Relaxed structures from a DFT study of gaseous Al(vinyl); name: vinylaluminium

They can include metastable forms and fragments. An ion may have rearranged or come apart. Learned potentials proposed many of the starting structures.

The neutral form of Al(vinyl) (1 Al, 2 C and 3 H atoms, singlet), relaxed in ωB97X-D3(BJ):
6
pbc="F F F"
Al -1.125 1.648 -0.802
C 0.599 -0.131 0.276
C -0.64 -0.184 -0.231
H 1.159 0.81 0.321
H 1.14 -0.987 0.678
H -1.133 -1.155 -0.242

The cation of Al(vinyl) (1 Al, 2 C and 3 H atoms, charge +1, doublet), relaxed in ωB97X-D3(BJ):
6
pbc="F F F"
Al -1.263 1.556 -0.857
C 0.653 -0.12 0.302
C -0.574 -0.141 -0.215
H 1.267 0.774 0.378
H 1.107 -1.033 0.684
H -1.189 -1.035 -0.292

The anion of Al(vinyl) (1 Al, 2 C and 3 H atoms, charge -1, doublet), relaxed in ωB97X-D3(BJ):
6
pbc="F F F"
Al -1.476 1.583 -0.953
C 0.686 -0.162 0.323
C -0.542 -0.031 -0.222
H 1.357 0.692 0.429
H 1.087 -1.11 0.689
H -1.112 -0.972 -0.267
